Relaxed crystal structures

CsNaTe (P4/nmm), relaxed in HSE06+D3:
{"group": "P4/nmm", "origin": 2, "cell": {"a": 5.165, "c": 8.355}, "sites": [["Cs", "2c", 0.25, 0.25, 0.3455], ["Na", "2a", 0.75, 0.25, 0], ["Te", "2c", 0.25, 0.25, 0.798]]}

CsYZnTe3 (Cmcm), relaxed in HSE06+D3:
{"group": "Cmcm", "cell": {"a": 4.32, "b": 16.314, "c": 11.458}, "sites": [["Cs", "4c", 0, 0.2555, 0.25], ["Y", "4a", 0, 0, 0], ["Zn", "4c", 0, 0.5413, 0.25], ["Te", "4c", 0, 0.9399, 0.25], ["Te", "8f", 0, 0.3737, 0.5548]]}

KLiTe (P4/nmm), relaxed in HSE06+D3:
{"group": "P4/nmm", "origin": 2, "cell": {"a": 4.683, "c": 7.46}, "sites": [["K", "2c", 0.25, 0.25, 0.3365], ["Li", "2a", 0.75, 0.25, 0], ["Te", "2c", 0.25, 0.25, 0.8001]]}

KLiTe (P4/nmm), relaxed in HSEsol:
{"group": "P4/nmm", "origin": 2, "cell": {"a": 4.773, "c": 7.644}, "sites": [["K", "2c", 0.25, 0.25, 0.3353], ["Li", "2a", 0.75, 0.25, 0], ["Te", "2c", 0.25, 0.25, 0.8011]]}

CsLaZnTe3 (Cmcm), relaxed in HSE06+D3:
{"group": "Cmcm", "cell": {"a": 4.467, "b": 16.21, "c": 11.949}, "sites": [["Cs", "4c", 0, 0.2582, 0.25], ["La", "4a", 0, 0, 0], ["Zn", "4c", 0, 0.5424, 0.25], ["Te", "4c", 0, 0.9407, 0.25], ["Te", "8f", 0, 0.3686, 0.5646]]}

CsLaCdTe3 (Cmcm), relaxed in HSE06+D3:
{"group": "Cmcm", "cell": {"a": 4.573, "b": 16.21, "c": 11.991}, "sites": [["Cs", "4c", 0, 0.2535, 0.25], ["La", "4a", 0, 0, 0], ["Cd", "4c", 0, 0.5408, 0.25], ["Te", "4c", 0, 0.9331, 0.25], ["Te", "8f", 0, 0.3672, 0.5531]]}

NaLiTe (Pnma), relaxed in HSE06+D3:
{"group": "Pnma", "cell": {"a": 7.409, "b": 4.471, "c": 7.975}, "sites": [["Na", "4c", 0.0101, 0.25, 0.1908], ["Li", "4c", 0.1455, 0.25, 0.5733], ["Te", "4c", 0.2737, 0.25, 0.8953]]}
